Relaxed structures: Cu(111) on Nb2C(0001) (anti-CdI2 structure)

The metal film is strained to fit the substrate, and the learned potential PET-MAD placed it. DFT then relaxed the substrate's upper half and the film's two nearest planes, with the rest of the film rigid.

The interface (18 C, 52 Cu and 36 Nb atoms), relaxed in r2SCAN+rVV10:
106
Lattice="9.3808 0 0 -4.6904 8.124 0 0 0 26.8627" pbc="T T F"
Nb 1.563 0.903 5.5
Nb 4.69 0.903 5.5
Nb 7.817 0.903 5.5
Nb 0 3.611 5.5
Nb 3.127 3.611 5.5
Nb 6.254 3.611 5.5
Nb -1.564 6.319 5.5
Nb 1.563 6.319 5.5
Nb 4.69 6.319 5.5
C 0 0 6.696
C 3.127 0 6.696
C 6.254 0 6.696
C -1.563 2.708 6.696
C 1.564 2.708 6.696
C 4.691 2.708 6.696
C -3.127 5.416 6.696
C 0 5.416 6.696
C 3.127 5.416 6.696
Nb 0 1.805 7.938
Nb 3.127 1.805 7.938
Nb 6.254 1.805 7.938
Nb -1.564 4.513 7.938
Nb 1.564 4.513 7.938
Nb 4.69 4.513 7.938
Nb -3.127 7.221 7.938
Nb 0 7.221 7.938
Nb 3.127 7.221 7.938
Nb 1.566 0.905 10.447
Nb 4.694 0.894 10.435
Nb 7.823 0.894 10.435
Nb 6.257 3.603 10.434
Nb -1.549 6.306 10.448
Nb 4.686 6.303 10.447
Nb 0.009 3.607 10.463
Nb 3.123 3.604 10.464
Nb 1.57 6.304 10.463
C -1.56 2.708 11.67
C 1.564 2.7 11.708
C 4.688 2.695 11.669
C 0.005 5.412 11.704
C 3.133 5.404 11.708
C 6.252 5.41 11.654
C -4.681 8.12 11.652
C -1.558 8.11 11.653
C 1.576 8.113 11.67
Nb -0.027 1.777 12.912
Nb 3.135 1.761 12.908
Nb 6.258 1.797 12.877
Nb -1.591 4.518 12.907
Nb 1.564 4.51 12.946
Nb 4.729 4.484 12.912
Nb -3.123 7.213 12.886
Nb 3.162 7.234 12.908
Nb 0.006 7.25 12.911
Cu 5.079 0.876 15.079
Cu 7.649 1.204 15.074
Cu 1.346 1.962 15.137
Cu 3.603 3.03 15.112
Cu 6.09 3.283 15.076
Cu -0.686 3.482 15.107
Cu 3.893 5.559 15.138
Cu -2.948 5.707 15.097
Cu -0.484 5.957 15.134
Cu 1.833 6.955 15.105
Cu -4.492 7.825 15.1
Cu -1.882 8.086 15.095
Cu 1.596 4.48 15.414
Cu 3.734 1.23 17.12
Cu 6.281 1.786 17.137
Cu -2.301 4.268 17.118
Cu 3.338 7.975 17.118
Cu 1.27 0.508 17.16
Cu -0.532 2.28 17.163
Cu 2.01 3.017 17.244
Cu 4.566 3.757 17.167
Cu 0.113 4.862 17.24
Cu 2.653 5.585 17.243
Cu 5.198 6.203 17.161
Cu -1.691 6.76 17.159
Cu 0.742 7.435 17.166
Cu 6.646 0.323 19.169
Cu -0.209 0.948 19.169
Cu 2.316 1.573 19.169
Cu 4.842 2.198 19.169
Cu 7.368 2.822 19.169
Cu 0.512 3.447 19.169
Cu 3.038 4.072 19.169
Cu 5.564 4.697 19.169
Cu -1.292 5.322 19.169
Cu 1.234 5.947 19.169
Cu 3.76 6.572 19.169
Cu -3.096 7.197 19.169
Cu -0.57 7.822 19.169
Cu 2.677 0.114 21.224
Cu 5.203 0.739 21.224
Cu 7.728 1.364 21.224
Cu 0.873 1.989 21.224
Cu 3.399 2.614 21.224
Cu 5.924 3.239 21.224
Cu -0.931 3.864 21.224
Cu 1.595 4.489 21.224
Cu 4.12 5.114 21.224
Cu -2.735 5.739 21.224
Cu -0.209 6.364 21.224
Cu 2.316 6.989 21.224
Cu 4.842 7.614 21.224

The substrate's slab alone (18 C and 36 Nb atoms), relaxed in r2SCAN+rVV10:
54
Lattice="9.3808 0 0 -4.6904 8.124 0 0 0 26.8627" pbc="T T F"
Nb 1.563 0.903 5.5
Nb 4.69 0.903 5.5
Nb 7.817 0.903 5.5
Nb 0 3.611 5.5
Nb 3.127 3.611 5.5
Nb 6.254 3.611 5.5
Nb -1.564 6.319 5.5
Nb 1.563 6.319 5.5
Nb 4.69 6.319 5.5
C 0 0 6.696
C 3.127 0 6.696
C 6.254 0 6.696
C -1.563 2.708 6.696
C 1.564 2.708 6.696
C 4.691 2.708 6.696
C -3.127 5.416 6.696
C 0 5.416 6.696
C 3.127 5.416 6.696
Nb 0 1.805 7.938
Nb 3.127 1.805 7.938
Nb 6.254 1.805 7.938
Nb -1.564 4.513 7.938
Nb 1.564 4.513 7.938
Nb 4.69 4.513 7.938
Nb -3.127 7.221 7.938
Nb 0 7.221 7.938
Nb 3.127 7.221 7.938
Nb 1.565 0.905 10.461
Nb 4.692 0.905 10.461
Nb 7.819 0.905 10.461
Nb 0.002 3.613 10.461
Nb 3.129 3.613 10.461
Nb 6.256 3.613 10.461
Nb -1.562 6.321 10.461
Nb 1.565 6.321 10.461
Nb 4.692 6.321 10.461
C 0.002 0.002 11.7
C 3.129 0.002 11.7
C 6.256 0.002 11.7
C -1.562 2.71 11.7
C 1.565 2.71 11.7
C 4.692 2.71 11.7
C -3.125 5.418 11.7
C 0.002 5.418 11.7
C 3.129 5.418 11.7
Nb 0.002 1.807 12.898
Nb 3.129 1.807 12.898
Nb 6.256 1.807 12.898
Nb -1.562 4.515 12.898
Nb 1.565 4.515 12.898
Nb 4.692 4.515 12.898
Nb -3.125 7.223 12.898
Nb 0.002 7.223 12.898
Nb 3.129 7.223 12.898

The strained film alone (52 Cu atoms), relaxed in r2SCAN+rVV10:
52
Lattice="9.3808 0 0 -4.6904 8.124 0 0 0 26.8627" pbc="T T F"
Cu 2.995 0.097 15.241
Cu 5.52 0.722 15.241
Cu 8.046 1.347 15.241
Cu 1.191 1.972 15.241
Cu 3.716 2.597 15.241
Cu 6.242 3.222 15.241
Cu -0.613 3.847 15.241
Cu 1.912 4.472 15.241
Cu 4.438 5.097 15.241
Cu -2.417 5.722 15.241
Cu 0.108 6.347 15.241
Cu 2.634 6.971 15.241
Cu -4.221 7.596 15.241
Cu 1.551 0.515 17.229
Cu 4.077 1.14 17.229
Cu 6.602 1.765 17.229
Cu -0.253 2.39 17.229
Cu 2.273 3.015 17.229
Cu 4.798 3.639 17.229
Cu -2.057 4.264 17.229
Cu 0.469 4.889 17.229
Cu 2.994 5.514 17.229
Cu 5.52 6.139 17.229
Cu -1.335 6.764 17.229
Cu 1.19 7.389 17.229
Cu 3.716 8.014 17.229
Cu 6.963 0.309 19.236
Cu 0.107 0.934 19.236
Cu 2.633 1.559 19.236
Cu 5.159 2.184 19.236
Cu 7.684 2.809 19.236
Cu 0.829 3.434 19.236
Cu 3.355 4.059 19.236
Cu 5.88 4.684 19.236
Cu -0.975 5.309 19.236
Cu 1.551 5.934 19.236
Cu 4.076 6.559 19.236
Cu -2.779 7.183 19.236
Cu -0.253 7.808 19.236
Cu 2.994 0.101 21.292
Cu 5.519 0.726 21.292
Cu 8.045 1.351 21.292
Cu 1.19 1.976 21.292
Cu 3.715 2.601 21.292
Cu 6.241 3.226 21.292
Cu -0.614 3.851 21.292
Cu 1.911 4.475 21.292
Cu 4.437 5.1 21.292
Cu -2.418 5.725 21.292
Cu 0.107 6.35 21.292
Cu 2.633 6.975 21.292
Cu -4.222 7.6 21.292
